Relaxed surfaces of MnFe2Ge3 (Cmmm)

Miller indices refer to the conventional cell with roughly a = 5.0 Å, b = 8.7 Å, c = 4.1 Å. A slab's termination, or an adsorbate's site, needn't be the most stable one. Unless it was free, the lattice is the bulk crystal's, which may come from another functional.

A (001) slab (8 Fe, 12 Ge and 4 Mn atoms, net moment 1.8 μB), relaxed in r2SCAN with the first 12 atoms held:
24
Lattice="4.9491 0 0 2.4745 4.3519 0 0 0 28.6342" pbc="T T F"
Ge 4.949 1.454 11.241
Ge 2.475 2.898 11.241
Mn 0 0 13.292
Ge 2.475 0 13.292
Fe 1.237 2.176 13.292
Fe 3.712 2.176 13.292
Ge 4.949 1.454 15.342
Ge 2.475 2.898 15.342
Mn 0 0 17.393
Ge 2.475 0 17.393
Fe 1.237 2.176 17.393
Fe 3.712 2.176 17.393
Ge 4.949 1.472 7.08
Ge 2.475 2.88 7.08
Ge 2.475 0 9.126
Mn 0 0 9.19
Fe 1.237 2.176 9.212
Fe 3.712 2.176 9.212
Ge 4.949 1.449 19.44
Ge 2.475 2.903 19.44
Fe 1.237 2.176 21.417
Fe 3.712 2.176 21.417
Mn 0 0 21.671
Ge 2.475 0 21.911

A (001) slab (16 Fe, 24 Ge and 8 Mn atoms), relaxed in r2SCAN:
48
Lattice="5.0062 0 0 0.1136 8.6044 0 0 0 30.6848" pbc="T T F"
Ge 1.272 3.548 7.162
Ge 3.848 5.057 7.162
Mn 0 0 8.979
Ge 3.768 2.148 8.964
Ge 1.352 6.456 8.964
Fe 1.289 2.167 9.211
Mn 2.56 4.302 9.231
Fe 3.831 6.438 9.211
Fe 2.503 0 9.3
Fe 0.057 4.302 9.257
Ge 1.237 0.719 11.223
Ge 1.297 3.573 11.246
Ge 3.823 5.031 11.246
Ge 3.882 7.885 11.223
Mn 0 0 13.26
Fe 2.503 0 13.293
Fe 1.284 2.152 13.292
Ge 3.784 2.155 13.289
Fe 0.057 4.302 13.319
Mn 2.56 4.302 13.304
Ge 1.336 6.45 13.289
Fe 3.836 6.452 13.292
Ge 1.245 0.721 15.338
Ge 1.314 3.581 15.347
Ge 3.805 5.023 15.347
Ge 3.874 7.883 15.338
Mn 0 0 17.381
Fe 2.503 0 17.366
Ge 3.782 2.148 17.396
Fe 1.276 2.15 17.393
Fe 0.057 4.302 17.392
Mn 2.56 4.302 17.425
Ge 1.337 6.457 17.396
Fe 3.844 6.454 17.393
Ge 1.263 0.729 19.439
Ge 3.856 7.875 19.439
Ge 1.322 3.583 19.462
Ge 3.797 5.021 19.462
Fe 2.503 0 21.429
Fe 0.057 4.302 21.386
Mn 0 0 21.454
Fe 1.271 2.135 21.474
Fe 3.849 6.469 21.474
Ge 3.798 2.154 21.722
Mn 2.56 4.302 21.704
Ge 1.322 6.45 21.722
Ge 1.287 0.755 23.524
Ge 3.832 7.85 23.524

A (010) slab (12 Fe, 18 Ge and 6 Mn atoms), relaxed in r2SCAN:
36
Lattice="4.9491 0 0 0 8.2024 0 0 0 27.3356" pbc="T T F"
Mn 0 4.101 7.106
Ge 2.475 4.101 7.169
Ge 0 2.011 8.435
Ge 0 6.192 8.435
Fe 1.213 0 9.333
Fe 3.737 0 9.333
Fe 1.213 4.101 9.329
Fe 3.736 4.101 9.329
Ge 2.475 2.044 9.898
Ge 2.475 6.159 9.898
Ge 0 0 11.504
Mn 2.475 0 11.503
Ge 0 4.101 11.486
Mn 2.475 4.101 11.464
Ge 2.475 2.049 12.939
Ge 2.475 6.154 12.939
Fe 1.239 4.101 13.65
Fe 3.71 4.101 13.65
Fe 1.236 0 13.686
Fe 3.713 0 13.686
Ge 0 2.052 14.396
Ge 0 6.15 14.396
Ge 2.475 0 15.85
Mn 0 4.101 15.833
Ge 2.475 4.101 15.831
Mn 0 0 15.872
Ge 0 2.057 17.437
Ge 0 6.145 17.437
Fe 1.262 0 18.007
Fe 3.687 0 18.007
Fe 1.262 4.101 18.002
Fe 3.687 4.101 18.002
Ge 2.475 2.091 18.9
Ge 2.475 6.112 18.9
Ge 0 0 20.166
Mn 2.475 0 20.23

A (110) slab (12 Fe, 18 Ge and 6 Mn atoms), relaxed in r2SCAN:
36
Lattice="5.0062 0 0 0 8.2024 0 0 0 27.1866" pbc="T T F"
Ge 3.821 4.101 7.094
Fe 1.296 4.101 7.218
Ge 1.235 2.04 8.433
Ge 1.235 6.162 8.433
Mn 2.564 0 9.238
Fe 0.115 0 9.322
Fe 0.076 4.101 9.306
Mn 2.557 4.101 9.284
Ge 3.861 2.056 9.91
Ge 3.861 6.147 9.91
Fe 3.869 0 11.44
Ge 1.349 4.101 11.426
Fe 3.848 4.101 11.432
Ge 1.366 0 11.48
Ge 3.853 2.048 12.861
Ge 3.853 6.154 12.861
Mn 0.114 0 13.613
Fe 2.621 0 13.61
Mn 0.113 4.101 13.574
Fe 2.613 4.101 13.577
Ge 1.381 2.053 14.326
Ge 1.381 6.149 14.326
Fe 1.365 4.101 15.746
Ge 3.867 4.101 15.707
Fe 1.386 0 15.755
Ge 3.884 0 15.761
Ge 1.373 2.045 17.277
Ge 1.373 6.157 17.277
Fe 0.151 0 17.881
Mn 2.677 0 17.902
Fe 0.112 4.101 17.865
Mn 2.669 4.101 17.949
Ge 3.998 2.061 18.753
Ge 3.998 6.141 18.753
Fe 3.938 0 19.969
Ge 1.413 0 20.092

A (041) slab (12 Fe, 18 Ge and 6 Mn atoms), relaxed in r2SCAN:
36
Lattice="4.9491 0 0 2.4745 9.2854 0 0 0 24.5376" pbc="T T F"
Ge 4.949 1.571 7.14
Mn 4.949 4.06 7.309
Ge 2.475 4.203 7.39
Fe 3.699 8.742 7.485
Fe 6.199 8.742 7.485
Ge 4.949 6.534 7.583
Ge 2.475 7.162 8.95
Mn 4.949 0.403 9.446
Ge 2.475 0.496 9.369
Fe 3.73 5.067 9.372
Fe 6.169 5.067 9.372
Ge 4.949 2.906 9.661
Ge 2.475 3.613 10.963
Fe 1.242 1.489 11.334
Fe 3.707 1.489 11.334
Mn 2.475 6.096 11.274
Ge 4.949 6.113 11.292
Ge 2.475 8.619 11.658
Ge 4.949 9.281 12.88
Ge 4.949 2.502 13.246
Fe 3.707 7.126 13.204
Fe 6.191 7.126 13.204
Mn 2.475 2.519 13.264
Ge 2.475 5.002 13.575
Ge 4.949 5.709 14.879
Mn 4.949 8.212 15.091
Fe 1.22 3.548 15.166
Fe 3.729 3.548 15.166
Ge 2.475 8.119 15.168
Ge 2.475 1.453 15.587
Ge 4.949 2.082 16.953
Ge 2.475 4.415 17.147
Fe 3.725 9.159 17.052
Fe 6.173 9.159 17.052
Mn 4.949 4.555 17.229
Ge 4.949 7.046 17.4
